Relaxed surfaces of ScLa4N5 (C2/m)

Miller indices refer to the conventional cell with roughly a = 12.1 Å, b = 3.6 Å, c = 8.9 Å, beta = 119.5°. A slab's termination, or an adsorbate's site, needn't be the most stable one. Unless it was free, the lattice is the bulk crystal's, which may come from another functional.

A (31-2) slab (16 La, 20 N and 4 Sc atoms), relaxed in r2SCAN with the first 20 atoms held:
40
Lattice="8.1683 0 0 0.0001 8.2092 0 0 0 23.5702" pbc="T T F"
N 8.082 8.193 10.404
La 2.511 0.751 10.526
N 4.99 1.333 10.479
La 7.37 2.309 10.46
N 1.633 3.292 10.493
La 4.064 4.274 10.526
N 6.443 5.25 10.507
La 0.755 5.832 10.46
Sc 5.717 7.396 10.493
N 3.352 6.6 10.582
La 4.918 1.496 13.045
La 6.472 5.019 13.044
N 5.631 7.38 12.989
N 2.539 0.52 13.063
N 7.35 2.479 13.077
La 1.613 3.461 13.11
N 3.992 4.437 13.091
Sc 3.266 6.583 13.077
La 0.059 8.148 13.111
N 0.901 5.787 13.166
La 1.648 3.027 7.881
La 3.092 6.61 7.866
La 5.037 1.528 7.963
La 6.461 5.184 7.95
N 2.666 0.896 8.061
N 7.582 2.098 8.082
N 4.137 4.333 8.072
N 0.741 6.157 8.088
N 5.926 7.468 8.244
Sc 8 8.152 8.288
Sc 0.983 5.827 15.282
N 3.057 6.512 15.326
N 4.845 1.437 15.498
N 1.401 3.672 15.488
N 6.317 4.875 15.51
N 0.074 7.822 15.482
La 2.522 0.586 15.62
La 3.946 4.242 15.607
La 7.335 2.744 15.689
La 5.891 7.369 15.704

A (203) slab (48 La, 60 N and 12 Sc atoms), relaxed in r2SCAN with the first 42 atoms held:
120
Lattice="7.3072 0 0 1.8268 23.8944 0 0 0 27.5501" pbc="T T F"
La 1.827 11.937 11.79
La 5.48 11.937 11.79
La 1.827 15.486 12.111
La 5.48 15.486 12.111
N 3.654 13.711 12.154
N 7.307 13.711 12.154
N 3.654 17.485 12.232
N 7.307 17.485 12.232
Sc 1.827 19.177 12.421
Sc 5.48 19.177 12.421
N 3.654 20.869 12.61
N 7.307 20.869 12.61
N 1.827 0.749 12.687
N 5.48 0.749 12.687
La 1.827 22.868 12.73
La 5.48 22.868 12.73
La 3.654 2.522 13.051
La 7.307 2.522 13.051
N 1.827 4.368 13.413
N 5.48 4.368 13.413
La 3.654 6.215 13.775
La 7.307 6.215 13.775
N 1.827 7.988 14.139
N 5.48 7.988 14.139
La 3.654 9.763 14.096
La 7.307 9.763 14.096
N 1.827 11.762 14.217
N 5.48 11.762 14.217
Sc 3.654 13.454 14.406
Sc 7.307 13.454 14.406
N 1.827 15.147 14.595
N 5.48 15.147 14.595
La 3.654 17.145 14.715
La 7.307 17.145 14.715
N 1.827 18.921 14.672
N 5.48 18.921 14.672
La 3.654 20.694 15.036
La 7.307 20.694 15.036
N 1.827 22.541 15.398
N 5.48 22.541 15.398
La 1.827 0.493 15.76
La 5.48 0.493 15.76
La 1.842 23.785 7.92
La 3.595 2.781 8.092
N 1.607 1.44 8.324
N 5.779 1.48 8.321
La 7.308 3.308 8.25
N 2.383 4.845 8.495
N 5.616 5.325 8.505
Sc 3.76 6.425 8.735
Sc 6.961 6.91 8.801
N 1.689 8.694 8.85
N 5.547 8.485 8.898
La 3.579 10.235 8.877
La 7.248 10.339 8.883
La 3.653 13.953 9.181
La 7.309 13.993 9.208
N 1.843 12.293 9.251
N 5.504 12.345 9.267
N 1.849 15.807 9.688
N 5.5 15.823 9.685
La 3.655 17.619 9.821
La 7.307 17.636 9.822
N 1.847 23.04 10.13
La 3.668 21.147 10.184
La 7.29 21.162 10.187
N 5.492 19.436 10.273
N 1.831 19.474 10.272
Sc 2.076 0.897 10.424
Sc 5.264 0.925 10.419
N 5.5 23.226 10.39
N 3.657 2.428 10.517
N 7.273 3.04 10.69
La 5.406 4.585 10.824
La 1.784 4.673 10.802
N 3.651 6.461 10.875
N 7.231 6.504 10.852
La 1.77 8.232 11.156
La 5.4 8.251 11.294
N 3.612 10.03 11.277
N 7.273 10.052 11.479
N 3.575 2.33 15.922
N 7.19 2.342 16.041
La 1.719 4.088 16.008
La 5.379 4.123 15.996
N 3.475 6.002 16.286
N 7.176 6.1 16.256
Sc 1.959 7.67 16.422
Sc 5.654 7.773 16.446
N 7.305 13.332 16.549
N 3.524 9.358 16.564
N 7.162 9.51 16.693
La 1.777 11.373 16.763
La 5.505 11.434 16.753
La 1.756 14.963 17.01
La 5.494 15.003 17.016
N 3.643 13.197 17.213
N 7.404 16.945 17.192
N 3.784 16.984 17.182
La 1.822 18.619 17.632
La 5.467 18.644 17.636
N 3.841 20.491 17.619
N 7.536 20.478 17.615
N 2.357 0.312 18
N 5.941 0.299 18.024
La 1.869 22.241 17.976
La 5.525 22.276 17.986
Sc 6.992 2.123 18.132
Sc 3.493 2.154 18.094
N 5.468 3.582 18.345
N 2.066 3.715 18.361
N 1.787 7.319 18.577
N 5.648 7.47 18.583
La 3.568 5.544 18.694
La 7.254 5.738 18.675
La 3.628 9.015 19.005
La 7.253 9.355 19.083
N 2.1 10.892 19.148
N 5.215 10.888 19.153
La 3.651 12.421 19.602

A (310) slab (20 La, 25 N and 5 Sc atoms), relaxed in r2SCAN with the first 22 atoms held:
50
Lattice="8.1683 0 0 3.2657 8.3698 0 0 0 29.6864" pbc="T T F"
Sc 8.983 2.869 12.308
N 10.615 7.054 12.308
N 6.617 2.298 12.87
La 8.184 6.261 12.89
La 4.021 1.618 13.248
N 5.805 5.505 13.507
N 1.541 1.19 13.645
La 3.325 5.077 13.903
La 7.33 0.434 14.262
N 8.896 4.398 14.282
Sc 6.531 3.826 14.843
N 8.164 8.011 14.843
N 4.166 3.254 15.405
La 5.733 7.218 15.424
La 1.569 2.575 15.783
N 3.353 6.462 16.042
N 7.258 2.146 16.179
La 9.042 6.033 16.438
La 4.878 1.39 16.797
N 6.445 5.354 16.816
N 2.447 0.597 17.378
Sc 4.08 4.782 17.378
La 4.604 4.238 8.014
N 2.545 3.56 8.684
La 8.446 3 8.943
N 5.399 2.618 9.501
N 4.609 5.719 9.712
Sc 3.26 2.159 10.15
N 0.997 1.49 10.44
La 2.351 5.401 10.401
La 6.336 0.789 10.779
N 8.283 4.332 10.835
N 4.024 0.351 11.24
La 5.85 4.292 11.32
La 4.926 7.835 11.383
N 3.089 3.501 11.796
N 1.805 4.151 17.89
La 3.234 8.187 18.303
La 7.212 3.36 18.367
N 9.038 7.301 18.447
N 4.779 3.32 18.851
La 6.726 6.863 18.907
N 3.897 6.161 19.246
La 2.543 2.251 19.286
Sc 9.802 5.493 19.536
N 8.453 1.932 19.974
N 7.664 5.033 20.186
La 4.617 4.651 20.743
N 2.35 4.091 21.002
La 8.459 3.413 21.672

A (51-2) slab (24 La, 30 N and 6 Sc atoms), relaxed in r2SCAN with the first 24 atoms held:
60
Lattice="8.2092 0 0 3.2521 10.4661 0 0 0 28.0144" pbc="T T F"
N 6.876 3.036 11.701
La 4.003 8.273 11.854
La 6.645 0.534 12.127
N 3.772 5.772 12.279
La 3.935 3.227 12.609
N 9.852 8.35 12.693
N 4.105 0.639 12.999
Sc 9.835 5.872 12.999
N 1.61 3.393 13.304
La 7.526 8.517 13.388
N 7.689 5.972 13.718
La 1.564 0.743 13.871
La 7.458 3.47 14.144
N 4.585 8.708 14.296
La 4.748 6.163 14.626
N 7.413 0.82 14.71
N 4.918 3.575 15.016
Sc 10.648 8.808 15.016
N 2.423 6.329 15.321
La 5.087 0.987 15.405
N 8.502 8.908 15.735
La 2.377 3.679 15.888
La 8.271 6.406 16.16
N 2.146 1.178 16.313
La 2.012 2.2 7.921
N 1.977 0.04 8.435
La 5.369 7.869 8.579
N 8.301 2.274 9.001
N 5.396 5.476 9.238
La 6.098 2.735 9.299
Sc 0.072 0.081 9.377
N 3.274 8.28 9.513
N 5.984 0.336 9.859
La 3.123 5.282 9.918
N 2.895 2.794 10.075
La 9.125 8.087 10.1
La 3.381 0.271 10.474
N 6.56 8.236 10.668
N 9.161 5.847 10.879
Sc 9.038 2.71 11.05
La 6.795 5.609 11.207
N 0.816 0.536 11.374
N 8.206 3.677 16.64
La 5.48 9.07 16.807
Sc 8.194 1.503 16.964
N 3.113 8.833 17.135
N 5.715 6.444 17.346
La 5.641 3.943 17.541
N 6.127 1.419 17.94
La 3.15 6.592 17.915
La 9.151 9.397 18.096
N 3.038 3.878 18.156
N 9 6.399 18.501
Sc 8.95 4.133 18.638
La 2.925 1.478 18.716
N 6.878 9.204 18.776
N 0.721 1.94 19.014
La 6.906 6.811 19.435
N 7.046 4.173 19.579
La 7.011 2.013 20.094

A (201) slab (24 La, 30 N and 6 Sc atoms), relaxed in r2SCAN with the first 22 atoms held:
60
Lattice="7.3072 0 0 1.8268 13.0673 0 0 0 26.5292" pbc="T T F"
Sc 3.654 8.218 11.45
Sc 7.307 8.218 11.45
N 1.827 6.549 11.784
N 5.48 6.549 11.784
La 3.654 4.608 12.276
La 7.307 4.608 12.276
N 1.827 2.93 12.857
N 5.48 2.93 12.857
La 3.654 1.13 13.048
La 7.307 1.13 13.048
N 3.654 12.328 13.265
N 7.307 12.328 13.265
La 1.827 10.458 13.481
La 5.48 10.458 13.481
N 3.654 8.659 13.672
N 7.307 8.659 13.672
La 1.827 6.98 14.253
La 5.48 6.98 14.253
N 3.654 5.039 14.745
N 7.307 5.039 14.745
Sc 1.827 3.37 15.079
Sc 5.48 3.37 15.079
Sc 1.806 12.347 8.014
N 3.348 11.086 8.387
N 7.586 11.064 8.388
La 5.49 9.592 8.599
La 1.832 9.241 8.685
La 5.48 6.068 9.418
N 3.712 7.672 9.369
N 7.231 7.71 9.365
La 1.82 5.97 9.474
N 7.273 0.447 9.72
N 3.602 4.046 9.824
La 1.866 2.347 9.892
La 5.433 2.386 9.89
N 7.355 4.008 9.911
N 3.692 0.748 10.623
La 3.685 11.852 10.655
La 7.262 11.879 10.659
N 5.463 10.022 10.889
N 1.843 9.836 11.154
N 7.291 1.752 15.375
N 3.671 1.566 15.64
N 5.442 10.84 15.907
La 3.699 12.776 15.87
La 7.276 12.804 15.874
N 1.779 7.58 16.618
La 3.701 9.202 16.639
La 7.268 9.241 16.638
N 5.532 7.542 16.706
N 1.861 11.142 16.81
La 3.654 5.52 17.111
La 7.314 5.618 17.055
N 1.903 3.878 17.164
N 5.422 3.916 17.161
La 7.302 2.348 17.844
La 3.644 1.996 17.93
N 1.548 0.524 18.141
N 5.786 0.503 18.142
Sc 1.848 12.308 18.516

A (101) slab (16 La, 20 N and 4 Sc atoms), relaxed in r2SCAN with the first 20 atoms held:
40
Lattice="3.6536 0 0 0 18.2801 0 0 0 24.0818" pbc="T T F"
N 1.827 12.797 10.415
La 0 14.599 10.584
N 1.827 5.631 10.739
Sc 0 7.334 10.744
N 1.827 9.037 10.748
La 0 11.037 10.651
N 1.827 16.474 10.744
La 0 3.631 10.836
La 0 0.069 10.903
N 1.827 1.871 11.072
N 0 7.324 13.009
La 1.827 5.564 13.245
La 1.827 9.126 13.179
N 0 0.158 13.334
Sc 1.827 1.861 13.338
N 0 3.564 13.342
N 0 11.001 13.338
La 1.827 16.438 13.431
La 1.827 12.876 13.498
N 0 14.678 13.667
La 1.827 1.868 8.101
La 1.827 16.492 8.143
La 1.827 9.216 8.216
N 0 10.898 8.292
N 0 14.265 8.29
N 0 18.112 8.289
N 0 3.412 8.367
La 1.827 5.632 8.361
Sc 1.827 12.844 8.359
N 0 7.237 8.565
N 1.827 1.959 15.517
La 0 3.564 15.721
N 1.827 5.783 15.715
Sc 0 14.632 15.723
N 1.827 9.363 15.793
N 1.827 13.21 15.792
N 1.827 16.577 15.79
La 0 10.984 15.939
La 0 18.26 15.865
La 0 7.327 15.981

A (203) slab (48 La, 60 N and 12 Sc atoms), relaxed in r2SCAN with the first 42 atoms held:
120
Lattice="7.3072 0 0 1.8268 23.8944 0 0 0 27.5501" pbc="T T F"
N 1.827 15.813 11.79
N 5.48 15.813 11.79
La 3.654 17.66 12.152
La 7.307 17.66 12.152
N 1.827 19.433 12.516
N 5.48 19.433 12.516
La 3.654 21.208 12.473
La 7.307 21.208 12.473
N 1.827 23.207 12.593
N 5.48 23.207 12.593
Sc 1.827 1.005 12.783
Sc 5.48 1.005 12.783
N 3.654 2.697 12.972
N 7.307 2.697 12.972
N 3.654 6.471 13.049
N 7.307 6.471 13.049
La 1.827 4.696 13.092
La 5.48 4.696 13.092
La 1.827 8.244 13.413
La 5.48 8.244 13.413
N 3.654 10.091 13.775
N 7.307 10.091 13.775
La 1.827 11.937 14.137
La 5.48 11.937 14.137
N 3.654 13.711 14.501
N 7.307 13.711 14.501
La 1.827 15.486 14.458
La 5.48 15.486 14.458
N 3.654 17.485 14.578
N 7.307 17.485 14.578
Sc 1.827 19.177 14.768
Sc 5.48 19.177 14.768
N 1.827 0.749 15.034
N 5.48 0.749 15.034
N 3.654 20.869 14.957
N 7.307 20.869 14.957
La 1.827 22.868 15.077
La 5.48 22.868 15.077
La 3.654 2.522 15.398
La 7.307 2.522 15.398
N 1.827 4.368 15.76
N 5.48 4.368 15.76
N 7.269 3.956 8.219
La 1.69 5.37 8.187
La 5.531 5.366 8.227
La 1.881 8.882 8.511
La 5.516 8.883 8.543
N 7.266 7.02 8.588
N 3.586 7.205 8.672
N 3.384 10.774 8.881
N 6.999 10.795 8.866
Sc 2.096 12.437 9.171
Sc 5.702 12.435 9.167
La 1.829 16.059 9.246
La 5.479 16.054 9.245
N 3.379 14.128 9.25
N 7.006 14.13 9.273
N 3.481 17.828 9.577
N 7.137 17.843 9.592
La 1.833 19.72 9.564
La 5.493 19.71 9.567
N 7.202 21.347 10.01
N 3.528 21.377 10.017
La 1.868 23.389 10.209
La 5.514 23.375 10.204
La 7.292 2.969 10.345
N 1.949 5.033 10.545
N 5.254 4.955 10.549
N 1.837 1.155 10.629
N 5.422 1.178 10.632
La 3.648 2.952 10.574
Sc 3.561 6.599 10.754
Sc 7.338 6.924 10.813
N 1.729 8.38 10.939
N 5.696 8.461 10.935
La 3.76 10.367 11.2
La 7.409 10.415 11.193
N 1.952 12.188 11.279
N 5.515 12.172 11.296
La 3.708 14.004 11.593
La 7.359 14.007 11.588
La 3.602 6.175 15.962
La 7.253 6.178 15.957
N 1.702 7.994 16.271
N 5.446 8.01 16.254
La 3.551 9.767 16.358
La 7.201 9.815 16.35
N 5.265 11.721 16.615
N 1.924 11.802 16.611
Sc 3.623 13.258 16.737
Sc 7.4 13.583 16.796
N 1.816 19.027 16.921
N 5.539 19.004 16.918
N 1.705 15.149 17.006
N 5.707 15.227 17.002
La 7.313 17.23 16.976
La 3.669 17.213 17.205
La 3.612 20.687 17.341
La 7.274 20.702 17.346
N 1.952 22.699 17.533
N 5.586 22.729 17.54
La 1.82 0.462 17.986
La 5.468 0.472 17.983
N 3.824 2.339 17.958
N 7.479 2.354 17.973
La 1.824 4.123 18.304
La 5.482 4.127 18.306
N 3.955 6.052 18.277
N 7.582 6.053 18.3
Sc 1.558 7.745 18.38
Sc 5.259 7.746 18.383
N 3.962 9.386 18.684
N 7.576 9.408 18.669
N 7.375 12.977 18.878
La 1.773 11.3 19.039
La 5.445 11.298 19.007
N 3.695 13.162 18.962
La 5.43 14.815 19.323
N 3.692 16.226 19.331
La 1.964 14.811 19.364

A (31-1) slab (32 La, 40 N and 8 Sc atoms), relaxed in r2SCAN with the first 30 atoms held:
80
Lattice="8.2092 0 0 -3.3312 15.5913 0 0 0 26.4715" pbc="T T F"
La 3.19 4.93 11.397
La -2.58 12.726 11.397
N 3.236 7.637 11.535
N -2.535 15.432 11.535
Sc 0.813 2.314 11.882
Sc 3.252 10.11 11.882
N 0.83 4.787 12.228
N 3.269 12.583 12.228
La 0.875 7.494 12.366
La 3.314 15.29 12.366
N 6.876 2.224 12.603
N 1.106 10.02 12.603
La 6.713 4.768 12.943
La 0.943 12.564 12.943
N 6.544 7.369 13.236
N 0.773 15.165 13.236
La 3.935 2.174 13.529
La -1.835 9.97 13.529
N 3.772 4.718 13.869
N -1.998 12.514 13.869
La 4.003 7.244 14.105
La -1.767 15.04 14.105
N 1.61 2.155 14.243
N 4.049 9.951 14.243
Sc 1.626 4.628 14.59
Sc 4.065 12.424 14.59
N 1.643 7.101 14.936
N 4.082 14.897 14.936
La 7.458 2.012 15.074
La 1.688 9.808 15.074
La 4.495 5.515 8.048
La -1.306 13.489 8.058
N 4.489 3.257 8.231
La 2.368 2.509 8.607
N 1.931 0.028 8.665
N 4.432 7.936 8.72
La 4.592 10.271 8.759
N 4.905 12.842 8.996
N 2.404 5.567 9.131
Sc 0.07 0.275 9.628
Sc 2.521 7.765 9.576
La 2.567 13.148 9.551
La 0.094 5.158 9.673
N 0.132 2.465 9.794
N 2.564 10.235 9.778
La 5.833 2.529 9.984
N -0.043 12.888 9.986
N 2.812 15.409 10.021
N 0.256 7.821 10.095
La 0.258 10.226 10.166
N 5.905 5.157 10.416
La 5.755 7.622 10.728
La -0.071 15.482 10.779
N 3.071 2.319 11.077
N 5.477 10.215 11.171
N 1.84 12.319 15.3
N -0.632 4.624 15.395
La -0.822 7.052 15.692
La 1.562 14.912 15.743
N 4.743 1.785 16.056
La -1.15 12.308 16.305
N -1.148 14.713 16.377
La 4.815 4.413 16.487
N 4.505 7.124 16.45
N -0.849 9.646 16.486
N 2.308 4.478 16.678
N 4.753 12.298 16.693
La 2.345 1.784 16.798
Sc 2.37 6.668 16.844
La 4.75 9.386 16.921
Sc 4.797 14.769 16.896
N 0.035 1.376 17.341
N 2.413 9.691 17.476
La 2.725 12.263 17.712
N 0.509 6.915 17.806
N 2.885 14.598 17.751
La 0.071 4.433 17.865
N 6.159 3.685 18.24
La 6.154 1.427 18.424
La 0.413 9.044 18.414

A (51-3) slab (48 La, 60 N and 12 Sc atoms), relaxed in r2SCAN with the first 42 atoms held:
120
Lattice="10.9597 0 0 1.2181 16.3732 0 0 0 27.2285" pbc="T T F"
N 7.307 4.388 11.683
N 7.916 12.574 11.683
La 6.653 6.984 11.923
La 7.262 15.17 11.923
N 5.417 1.211 12.175
N 6.026 9.398 12.175
La 4.886 3.582 12.29
La 5.495 11.769 12.29
N 4.195 6.583 12.463
N 4.804 14.77 12.463
Sc 3.045 0.589 12.649
Sc 3.654 8.775 12.649
N 2.504 2.781 12.834
N 3.113 10.968 12.834
La 1.813 5.782 13.008
La 2.422 13.968 13.008
N 1.282 8.153 13.122
N 1.891 16.34 13.122
La 11.006 2.38 13.374
La 11.615 10.567 13.374
N 10.352 4.976 13.614
N 10.961 13.163 13.614
La 9.698 7.572 13.854
La 10.307 15.759 13.854
N 8.462 1.8 14.107
N 9.071 9.986 14.107
La 7.931 4.171 14.221
La 8.54 12.358 14.221
N 7.24 7.172 14.395
N 7.849 15.358 14.395
Sc 6.09 1.178 14.58
Sc 6.699 9.364 14.58
N 5.548 3.37 14.765
N 6.158 11.556 14.765
La 4.858 6.37 14.939
La 5.467 14.557 14.939
N 3.718 0.555 15.053
N 4.327 8.742 15.053
La 3.091 2.969 15.306
La 3.7 11.156 15.306
N 2.437 5.565 15.546
N 3.046 13.752 15.546
La 11.222 5.832 8.059
La 11.867 14.288 8.134
N 0.661 3.597 8.307
La 9.778 2.259 8.409
La 10.204 10.328 8.471
N 10.587 8.134 8.723
N 11.29 16.285 8.73
N 9.749 13.655 8.8
N 9.015 5.467 8.856
N 7.363 1.574 9.21
La 6.693 4.649 9.164
N 8.085 9.842 9.163
La 7.33 12.847 9.154
Sc 8.6 7.556 9.261
Sc 9.221 15.795 9.275
La 5.082 1.289 9.436
N 6.266 7.03 9.547
La 5.615 9.439 9.482
N 6.861 15.136 9.494
N 4.515 3.698 9.878
N 5.008 11.897 9.913
La 4.252 14.681 10.047
La 1.972 2.943 10.118
La 3.589 6.515 10.061
N 1.83 13.963 10.326
N 3.347 8.853 10.432
La 2.579 11.086 10.376
N 2.292 0.506 10.486
N 1.187 6.053 10.495
Sc 11.363 8.097 10.728
N 11.018 10.473 10.731
Sc 0.134 0.113 10.766
N 10.42 2.194 10.869
La 9.826 4.931 11.068
La 10.387 13.247 11.133
N 9.259 7.566 11.329
N 9.709 15.695 11.33
La 7.936 1.829 11.542
La 8.494 10.045 11.57
La 1.859 8.094 15.659
La 2.417 16.311 15.687
N 0.643 2.445 15.899
N 1.094 10.573 15.899
La 10.925 4.893 16.096
La 11.487 13.208 16.161
N 10.893 15.945 16.359
Sc 9.001 1.654 16.462
N 10.294 7.666 16.498
Sc 9.95 10.042 16.5
N 6.843 1.26 16.742
N 9.166 12.086 16.733
N 7.005 9.287 16.796
N 8.523 4.177 16.902
La 7.774 7.054 16.853
La 8.381 15.196 17.111
La 6.101 3.458 17.181
La 6.764 11.625 17.168
N 5.345 6.243 17.316
N 5.838 14.442 17.351
N 3.492 3.004 17.734
La 4.738 8.7 17.747
N 4.087 11.11 17.682
La 4.053 0.478 17.793
N 1.772 0.192 18.018
Sc 1.132 2.345 17.954
Sc 1.753 10.583 17.968
La 3.023 5.292 18.075
N 2.268 8.298 18.065
La 3.66 13.491 18.064
N 0.604 4.485 18.429
N 1.338 12.672 18.373
N 10.023 1.854 18.499
N 10.725 10.005 18.506
La 11.108 7.812 18.757
La 11.535 15.881 18.82
N 9.692 14.543 18.922
La 9.446 3.852 19.095
La 10.091 12.307 19.17

A (31-3) slab (40 La, 50 N and 10 Sc atoms), relaxed in r2SCAN with the first 34 atoms held:
100
Lattice="9.7 0 0 -4.1286 15.8063 0 0 0 26.9427" pbc="T T F"
La 0.636 3.48 11.674
La -1.428 11.383 11.674
N 1.816 1.225 11.788
N -0.248 9.128 11.788
La 1.266 7.065 12.039
La -0.798 14.968 12.039
N 2.786 4.949 12.341
N 0.721 12.852 12.341
La 4.305 2.833 12.643
La 2.241 10.736 12.643
N 5.819 0.769 12.894
N 3.755 8.672 12.894
La 4.936 6.417 13.009
La 2.871 14.321 13.009
N 6.274 4.083 13.337
N 4.209 11.986 13.337
Sc 7.636 1.994 13.471
Sc 5.571 9.898 13.471
N 6.934 7.809 13.606
N 4.869 15.712 13.606
La -1.428 5.474 13.934
La -3.493 13.378 13.934
N -0.248 3.22 14.049
N -2.312 11.123 14.049
La 1.266 1.156 14.3
La -0.798 9.059 14.3
N 0.721 6.943 14.602
N -1.343 14.846 14.602
La 2.241 4.827 14.904
La 0.177 12.73 14.904
N 3.755 2.764 15.154
N 1.691 10.667 15.154
La 4.936 0.509 15.269
La 2.871 8.412 15.269
N 7.497 0.836 8.138
La 6.711 6.59 8.124
La 4.472 14.697 8.079
La 9.003 2.525 8.43
La -2.607 10.572 8.492
N 7.98 4.83 8.611
N 6.003 12.588 8.662
N -1.318 7.815 9.059
N -3.42 15.766 9.147
N 1.404 3.576 9.347
N -0.716 11.41 9.299
La 2.7 1.48 9.387
Sc -0.123 6 9.386
La 0.721 9.328 9.369
Sc -2.29 13.956 9.412
N 1.772 7.06 9.722
N -0.329 14.862 9.729
La 3.3 5.015 9.763
La 1.195 13.028 9.772
La 6.301 0.803 10.11
N 5.635 6.482 10.202
N 4.655 2.932 10.254
N 2.723 10.544 10.26
N 3.338 14.275 10.311
La 4.235 8.678 10.423
La 6.862 4.279 10.729
La 4.776 12.261 10.674
N 6.304 9.921 10.825
N 8.364 2.056 10.98
Sc 0.027 0.194 11.216
Sc -1.972 7.971 11.157
N -0.78 5.869 11.423
N -2.843 13.654 11.489
N 4.285 6.141 15.454
N 2.223 13.926 15.52
Sc 5.544 3.795 15.727
Sc 3.415 11.825 15.786
N 6.908 1.932 15.963
N 4.838 9.874 16.118
La 4.281 15.516 16.214
La 6.367 7.534 16.269
La -2.792 11.117 16.519
N 7.805 5.52 16.631
N 0.917 1.056 16.688
N -1.28 9.251 16.683
N 5.508 13.313 16.741
La -0.73 3.185 16.832
N 1.772 4.933 17.214
La 0.248 6.767 17.171
N -0.33 12.735 17.22
La -1.857 14.78 17.18
Sc 3.733 5.839 17.531
N 4.168 0.413 17.595
La 2.871 2.509 17.556
N 2.159 8.385 17.644
La 0.721 10.467 17.573
Sc 1.566 13.795 17.557
N 4.863 4.029 17.795
N 2.761 11.98 17.883
N 5.14 7.207 18.281
N 3.163 14.965 18.332
La 6.268 1.464 18.513
La 4.05 9.223 18.45
N 7.774 3.153 18.805
La 4.431 13.205 18.818
La 6.671 5.098 18.864

A (110) slab (12 La, 15 N and 3 Sc atoms), relaxed in r2SCAN with the first 14 atoms held:
30
Lattice="6.3264 0 0 -2.1099 7.9335 0 0 0 26.6215" pbc="T T F"
N 3.273 0.046 11.264
La 5.295 3.798 11.273
N -0.111 1.636 11.905
La 2.082 5.818 11.896
La -1.135 7.415 12.587
N 3.278 3.093 12.704
Sc 4.216 1.121 13.311
N -0.002 5.088 13.311
N 3.044 7.084 13.917
La 1.131 2.761 14.035
N 2.218 0.607 14.717
La 4.24 4.358 14.725
La 1.027 6.379 15.349
N 5.16 2.197 15.358
La -0.277 2.834 7.94
N 0.737 0.99 8.886
La -0.361 6.785 9.176
N 4.451 2.33 9.39
N 0.529 4.359 9.487
Sc 5.367 0.63 10.237
La 2.275 2.258 10.352
N 4.201 6.492 10.623
N 2.122 3.685 15.999
La 4.047 7.919 16.269
Sc 3.066 1.612 16.384
N -0.532 5.818 17.134
N 1.872 7.846 17.232
La 0.357 3.392 17.445
N 1.369 1.253 17.735
La 0.274 7.342 18.681
